Relaxed structures from a DFT study of the asymmetric 82° grain boundary (2 -1 -3)/(-3 1 -16) in Os2Al3-type Ru2Al3

They can include metastable forms and reference structures, such as a clean host or a free molecule. Learned potentials proposed many of the starting structures, and made any amorphous part.

A form of the boundary (147 Al and 98 Ru atoms), relaxed in r2SCAN:
245
Lattice="9.7034 0 -0.0004 0.9213 10.5696 -0.0107 -2.4597 3.9907 32.9824" pbc="T T T"
Al 8.358 0.23 0.089
Al 3.981 5.518 0.102
Ru 5.96 0.914 0.441
Ru 1.585 6.203 0.405
Al 3.393 1.47 0.663
Al 8.699 6.739 0.688
Ru 0.814 2.019 0.896
Ru 6.12 7.299 0.902
Al 8.108 2.686 1.205
Al 3.722 7.993 1.182
Al 5.456 3.156 1.439
Al 1.046 8.431 1.412
Ru 3.068 3.849 1.747
Ru 8.364 9.146 1.762
Al 0.483 4.394 1.995
Al 5.795 9.678 2.034
Ru 7.568 4.913 2.224
Ru 3.226 10.23 2.211
Al -0.114 0.342 2.478
Al 5.173 5.614 2.507
Al 2.531 6.081 2.718
Al 6.893 0.796 2.758
Ru 4.521 1.501 3.12
Ru 9.849 6.773 3.071
Al 1.924 2.086 3.311
Al 7.234 7.327 3.3
Ru 9.031 2.576 3.529
Ru 4.652 7.88 3.506
Al 2.253 8.498 3.78
Al 6.634 3.227 3.888
Al 9.363 8.983 4.05
Al 4.006 3.771 4.109
Ru 1.648 4.509 4.448
Al 8.698 4.931 4.534
Ru 7.007 9.726 4.598
Al 4.338 10.264 4.678
Ru 6.07 5.462 4.837
Ru 1.765 10.773 4.777
Al 8.176 0.863 5.072
Al 3.662 6.212 5.161
Al 5.374 1.457 5.453
Ru 8.375 7.279 5.614
Ru 2.973 2.128 5.789
Al 0.451 2.608 5.802
Al 1.1 6.862 5.764
Al 5.586 7.892 5.771
Ru 3.017 8.499 6.105
Ru 7.534 2.97 6.329
Ru 9.688 9.458 6.523
Al 5.203 3.878 6.606
Ru 0.044 4.846 6.842
Al 2.594 4.589 6.908
Al 7.341 5.542 6.968
Al 2.545 10.851 7.133
Ru 5.422 10.306 7.229
Al 7.912 11.231 7.249
Al 7.32 8.613 7.407
Ru 4.862 6.142 7.58
Al 3.854 1.987 8.023
Al 4.029 8.522 8.235
Ru 2.108 6.723 8.44
Al 1.224 2.741 8.479
Al 1.198 9.109 8.685
Ru 0.307 11.593 8.673
Al 8.048 3.34 8.885
Ru 8.913 7.487 8.958
Al 0.257 5.269 9.071
Ru 6.043 1.77 9.278
Al 6.854 6.002 9.433
Al 4.975 4.093 9.548
Al 8.066 9.988 9.483
Ru 6.021 8.297 9.684
Al 5.067 10.667 9.927
Al 4.114 6.606 9.99
Ru 3.121 2.469 10.261
Al 2.288 4.798 10.418
Ru 3.104 8.885 10.488
Al 2.081 11.372 10.562
Ru 0.226 3.281 10.714
Al 1.153 7.278 10.677
Al 8.016 1.554 11.143
Ru 0.238 9.607 11.051
Ru 6.968 3.988 11.206
Al 8.851 5.549 11.26
Al 7.962 8.062 11.297
Ru 7.001 10.385 11.693
Al 5.14 2.248 11.835
Al 6.019 6.279 11.871
Ru 4.128 4.705 12.016
Al 5.098 8.802 11.994
Ru 4.062 11.057 12.33
Al 3.13 6.991 12.48
Al 2.132 2.999 12.583
Ru 1.178 5.426 12.706
Al 2.124 9.523 12.703
Ru 1.15 11.806 12.986
Al 0.197 7.714 13.142
Al -0.767 3.668 13.171
Al 8.934 10.242 13.28
Ru 7.953 6.136 13.417
Ru 7.024 1.966 13.611
Al 6.041 4.38 13.825
Al 7.001 8.444 13.813
Al 6.005 10.962 13.935
Ru 5.06 6.86 14.069
Ru 4.106 2.671 14.286
Al 3.12 5.109 14.488
Al 4.085 9.148 14.472
Al 3.096 11.659 14.586
Ru 2.143 7.577 14.718
Ru 1.185 3.373 14.966
Al 0.22 5.822 15.16
Al 1.154 9.866 15.151
Al 0.168 12.383 15.234
Ru 8.93 8.284 15.385
Ru 7.982 4.097 15.608
Al 6.988 6.552 15.843
Al 7.955 10.569 15.78
Al 6.05 2.524 15.883
Ru 6.017 9.01 16.049
Ru 5.061 4.808 16.273
Al 5.033 11.289 16.449
Al 3.131 3.238 16.537
Al 4.082 7.264 16.493
Ru 3.102 9.719 16.713
Ru 2.147 5.517 16.937
Al 1.175 7.975 17.143
Al 2.114 12.003 17.104
Al 0.209 3.958 17.206
Ru 0.182 10.43 17.378
Ru -0.766 6.243 17.601
Al 8.917 12.714 17.741
Al 7.01 4.661 17.835
Al 7.944 8.705 17.826
Ru 6.978 11.154 18.02
Ru 6.02 6.95 18.268
Al 5.068 2.868 18.4
Al 4.078 5.379 18.514
Al 5.044 9.418 18.498
Ru 4.057 11.856 18.701
Ru 3.103 7.667 18.917
Al 2.159 3.566 19.051
Al 1.162 6.083 19.173
Al 2.123 10.147 19.162
Ru 1.14 12.561 19.375
Ru 0.21 8.391 19.57
Al -0.77 4.286 19.706
Al 7.966 6.813 19.844
Al 8.931 10.859 19.816
Ru 7.013 2.721 20
Al 6.039 5.004 20.284
Ru 6.985 9.101 20.28
Al 6.032 11.528 20.404
Al 5.034 7.536 20.506
Ru 4.102 3.47 20.656
Al 3.066 5.725 20.992
Ru 4.036 9.822 20.97
Al 2.145 8.248 21.116
Al 3.024 12.279 21.151
Ru 1.162 4.142 21.293
Al 0.202 6.465 21.69
Al -0.687 8.978 21.726
Ru 1.196 10.539 21.78
Al 0.148 12.973 21.843
Ru 7.925 4.92 21.935
Al 7.011 7.249 22.31
Ru 7.938 11.246 22.273
Al 6.083 3.155 22.424
Ru 5.06 5.642 22.498
Al 5.876 9.729 22.568
Ru 5.042 12.058 22.726
Al 4.05 7.921 22.996
Al 3.097 3.86 23.059
Ru 2.142 6.23 23.302
Al 3.189 10.434 23.438
Al 0.098 4.539 23.503
Al 1.309 8.525 23.553
Ru 2.121 12.757 23.709
Al 7.907 9.258 23.915
Ru -0.75 7.04 24.028
Al 0.116 11.187 24.101
Al 6.965 5.418 24.301
Ru 8.778 13.504 24.302
Ru 6.056 7.804 24.547
Al 6.94 11.786 24.508
Al 4.134 6.005 24.751
Al 4.31 12.54 24.963
Ru 3.302 8.385 25.406
Al 0.844 5.914 25.58
Al 0.252 3.297 25.738
Ru 2.742 4.221 25.757
Al 5.618 3.676 25.854
Al 0.823 8.985 26.018
Ru 8.119 9.681 26.144
Al 5.57 9.938 26.078
Al 2.96 10.649 26.38
Ru -1.524 5.069 26.463
Ru 0.63 11.557 26.657
Ru 5.147 6.028 26.881
Al 2.578 6.635 27.215
Al 7.063 7.665 27.222
Al 7.713 11.919 27.185
Ru 5.19 12.399 27.197
Ru -0.211 7.248 27.373
Al 2.79 13.07 27.533
Al 4.502 8.315 27.826
Al -0.012 13.664 27.914
Ru 2.093 9.065 28.149
Ru 6.398 3.754 28.21
Al 3.826 4.263 28.309
Ru 1.156 4.801 28.388
Al -0.535 9.596 28.452
Ru 6.516 10.018 28.539
Al -1.199 5.544 28.936
Al 4.158 10.756 28.878
Al 1.529 11.3 29.098
Al 5.91 6.029 29.206
Ru 3.512 6.647 29.481
Ru -0.867 11.951 29.457
Al 0.93 7.2 29.686
Al 6.24 12.441 29.675
Ru -1.685 7.754 29.916
Ru 3.642 13.026 29.866
Al 1.27 13.731 30.228
Al 5.633 8.446 30.269
Al 2.991 8.913 30.479
Al 8.277 14.185 30.508
Ru 4.938 4.297 30.775
Ru 0.596 9.614 30.763
Al 2.369 4.849 30.952
Al 7.68 10.133 30.991
Ru -0.201 5.381 31.225
Ru 5.096 10.678 31.24
Al 2.707 11.371 31.547
Al 7.117 6.096 31.574
Al 4.442 6.534 31.804
Al 0.056 11.841 31.781
Ru 2.043 7.228 32.084
Ru 7.349 12.508 32.091
Al -0.535 7.788 32.298
Al 4.771 13.057 32.324
Ru 2.203 13.613 32.545
Ru 6.578 8.324 32.581
Al 4.183 9.009 32.885
Al -0.195 14.297 32.898

A form of the boundary (150 Al and 100 Ru atoms), relaxed in r2SCAN:
250
Lattice="9.7034 0 -0.0043 0.9213 10.5696 0.003 -4.004 -4.5122 33.6469" pbc="T T T"
Al 0 0 0
Al 5.312 5.285 0
Ru 7.124 0.545 0.247
Ru 2.741 5.832 0.221
Al 4.727 1.232 0.549
Al 10.045 6.517 0.57
Al 2.059 1.695 0.755
Al 7.366 6.98 0.769
Ru 9.363 2.391 1.088
Ru 4.978 7.672 1.09
Al 2.389 8.22 1.312
Al 6.773 2.927 1.352
Ru 4.19 3.462 1.554
Ru 9.514 8.767 1.562
Al 1.771 4.165 1.807
Al 7.117 9.439 1.876
Al 8.815 4.621 2.084
Al 4.457 9.91 2.073
Ru 1.139 0.046 2.429
Ru 6.44 5.321 2.437
Al 3.852 5.852 2.621
Al 8.257 0.58 2.687
Ru 5.665 1.102 2.891
Ru 1.288 6.405 2.861
Al 3.257 1.768 3.164
Al 8.589 7.087 3.168
Al 0.615 2.285 3.407
Al 5.944 7.56 3.437
Ru 3.527 8.251 3.724
Ru 7.918 2.964 3.793
Al 0.942 8.848 3.943
Al 5.317 3.469 3.962
Ru 2.672 4.008 4.108
Ru 8.07 9.317 4.221
Al 4.754 -0.568 4.513
Al 0.276 4.689 4.457
Al 2.107 -0.072 4.766
Al 7.363 5.185 4.78
Ru 4.954 5.871 5.03
Ru -0.273 0.696 5.194
Al 6.824 1.15 5.308
Al 2.431 6.423 5.26
Ru 9.644 6.985 5.441
Ru 4.165 1.629 5.521
Al 1.751 2.335 5.856
Al 7.307 7.631 5.972
Al 4.43 8.126 5.974
Al 3.724 4.075 6.254
Al 8.818 2.891 6.372
Ru 6.355 3.509 6.426
Ru 2.029 8.841 6.426
Al 9.208 9.469 6.507
Ru 1.233 4.643 6.739
Ru 5.723 -0.71 6.883
Ru 8.464 5.346 7.123
Al 3.263 0.025 7.251
Al 6.072 5.781 7.282
Al 0.653 0.741 7.683
Al 5.436 1.62 7.693
Al 0.733 7.034 7.799
Ru 3.662 6.416 7.919
Ru 7.903 1.061 8.07
Al 5.555 8.19 8.191
Ru 2.81 2.334 8.266
Al 4.733 4.021 8.442
Al 2.758 8.7 8.714
Ru -0.089 3.082 8.932
Al 1.935 4.738 8.976
Al -0.943 -1.143 9.149
Ru 7.759 7.707 9.212
Al 8.736 5.393 9.511
Al 5.9 -0.467 9.588
Ru 6.795 3.548 9.621
Al 4.653 2.057 10.144
Al 5.735 6.093 10.059
Al 2.744 0.239 10.237
Ru 4.683 8.464 10.301
Ru 3.778 4.364 10.549
Al 1.783 2.712 10.638
Al 2.821 6.79 10.691
Al -0.192 0.947 10.754
Ru 0.885 -1.387 10.889
Ru 0.911 5.055 11.188
Al -0.117 7.49 11.249
Ru 7.699 -0.712 11.343
Al 8.693 3.431 11.306
Al 6.781 1.625 11.601
Ru 7.687 5.757 11.708
Ru 4.774 0.139 11.864
Al 6.724 8.216 11.854
Al 5.805 4.125 11.99
Ru 4.782 6.451 12.416
Al 3.749 2.43 12.515
Al 2.846 -1.583 12.61
Ru 1.811 0.861 12.577
Al 2.839 4.945 12.79
Ru 1.824 7.205 13.047
Al -0.104 -0.87 13.202
Al 0.888 3.138 13.153
Ru -1.055 1.545 13.259
Al -0.118 5.66 13.381
Ru 8.614 7.937 13.649
Al 6.698 -0.175 13.767
Al 7.69 3.831 13.8
Ru 5.754 2.259 13.981
Al 6.71 6.361 13.976
Ru 4.79 -1.902 14.276
Al 3.788 0.526 14.432
Al 4.798 4.559 14.481
Al 3.779 7.078 14.629
Ru 2.82 2.995 14.735
Ru 1.863 -1.185 14.949
Al 0.882 1.24 15.115
Al 1.83 5.286 15.191
Al 0.85 7.809 15.259
Ru -0.098 3.693 15.393
Ru -1.051 -0.475 15.59
Al 7.677 1.95 15.776
Al -1.071 5.987 15.83
Al 6.723 -2.047 15.878
Ru 6.71 4.405 16.057
Ru 5.745 0.233 16.235
Al 3.81 -1.338 16.518
Al 4.774 2.672 16.461
Al 5.723 6.687 16.463
Ru 3.784 5.126 16.73
Ru 2.822 0.942 16.917
Al 2.796 7.406 17.129
Al 0.883 -0.619 17.183
Al 1.832 3.396 17.185
Ru 0.861 5.836 17.412
Ru -0.104 1.663 17.59
Al 7.677 0.082 17.817
Al -0.118 8.116 17.768
Al -1.072 4.119 17.87
Ru 7.657 6.543 18.057
Ru 6.704 2.375 18.253
Al 5.756 -1.741 18.388
Al 4.776 0.782 18.456
Al 5.724 4.828 18.531
Ru 4.743 7.254 18.698
Ru 3.786 3.074 18.912
Al 2.827 -1.01 19.017
Al 1.808 1.509 19.166
Al 2.817 5.542 19.215
Ru 1.816 7.97 19.371
Al -0.104 -0.293 19.67
Ru 0.852 3.809 19.666
Al -1.085 2.238 19.846
Al -0.092 6.243 19.88
Ru -2.008 -1.869 19.997
Al 6.724 0.408 20.265
Ru 7.66 4.524 20.388
Al 6.71 6.938 20.444
Al 5.718 2.931 20.493
Ru 4.782 -1.136 20.6
Al 3.767 1.123 20.856
Al 3.76 7.651 21.036
Al 2.857 3.638 21.132
Ru 4.794 5.207 21.069
Ru 1.824 -0.383 21.231
Al 0.8 1.943 21.656
Al -0.118 -2.148 21.793
Ru 1.832 5.929 21.783
Ru -1.082 0.311 21.938
Al -0.175 4.444 22.046
Al -2.087 2.637 22.34
Ru -1.093 6.78 22.303
Al 6.722 -1.422 22.398
Ru 5.695 1.014 22.458
Ru 5.721 7.455 22.757
Al 6.798 5.122 22.892
Al 3.785 -0.722 22.956
Al 4.823 3.356 23.008
Ru 2.828 1.705 23.097
Ru 1.923 -2.396 23.346
Al 3.862 5.829 23.41
Al 1.953 4.011 23.503
Al 0.871 -0.025 23.588
Ru -0.189 2.52 24.025
Al -2.131 0.675 24.135
Al 0.706 6.535 24.059
Ru -1.153 -1.639 24.434
Al 7.548 7.212 24.498
Al 4.671 1.33 24.671
Ru 6.695 2.986 24.715
Al 3.847 -2.631 24.933
Al 1.873 2.047 25.204
Ru 3.796 3.734 25.38
Al 1.051 -2.122 25.455
Ru -1.297 5.007 25.577
Ru 2.944 -0.348 25.728
Al 5.873 -0.965 25.848
Al 1.17 4.448 25.953
Al 5.953 5.327 25.964
Al 0.534 0.287 26.364
Al 3.343 6.043 26.396
Ru -1.858 0.722 26.523
Ru 0.883 6.778 26.763
Ru 5.373 1.425 26.908
Al -2.603 -3.4 27.139
Ru 4.577 -2.772 27.22
Ru 0.251 2.559 27.221
Al -2.212 3.177 27.275
Al 2.882 1.993 27.393
Al 2.175 -2.058 27.672
Al -0.701 -1.563 27.674
Al 4.855 3.733 27.791
Ru 2.441 4.439 28.125
Ru -3.038 -0.917 28.205
Al -0.219 4.919 28.339
Al 4.175 -0.355 28.387
Ru 6.879 5.372 28.453
Ru 1.652 0.197 28.617
Al -0.757 0.883 28.867
Al 4.498 6.14 28.881
Al 1.852 6.636 29.134
Al 6.329 1.38 29.19
Ru -1.464 -3.249 29.426
Ru 3.934 2.061 29.539
Al 5.664 -2.78 29.703
Al 1.289 2.599 29.684
Ru 3.079 -2.183 29.923
Ru -1.312 3.104 29.853
Al 0.662 -1.492 30.209
Al 5.99 3.783 30.24
Al -1.983 -1.019 30.478
Al 3.349 4.3 30.482
Ru 5.318 -0.337 30.786
Ru 0.94 4.966 30.756
Al 2.754 0.216 31.026
Al -1.651 5.488 30.96
Ru 0.165 0.748 31.21
Ru 5.467 6.022 31.218
Al 2.149 -3.841 31.574
Al -2.209 1.448 31.562
Al -0.511 -3.371 31.77
Al 4.835 1.903 31.84
Ru -2.908 -2.699 32.084
Ru 2.416 2.607 32.092
Al 4.216 -2.151 32.334
Al -0.167 3.142 32.295
Ru 1.628 -1.604 32.556
Ru -2.757 3.677 32.559
Al -0.76 -0.912 32.877
Al 4.547 4.373 32.891
Al -3.44 -0.449 33.076
Al 1.879 4.836 33.097
Ru 3.865 0.236 33.426
Ru -0.518 5.523 33.399
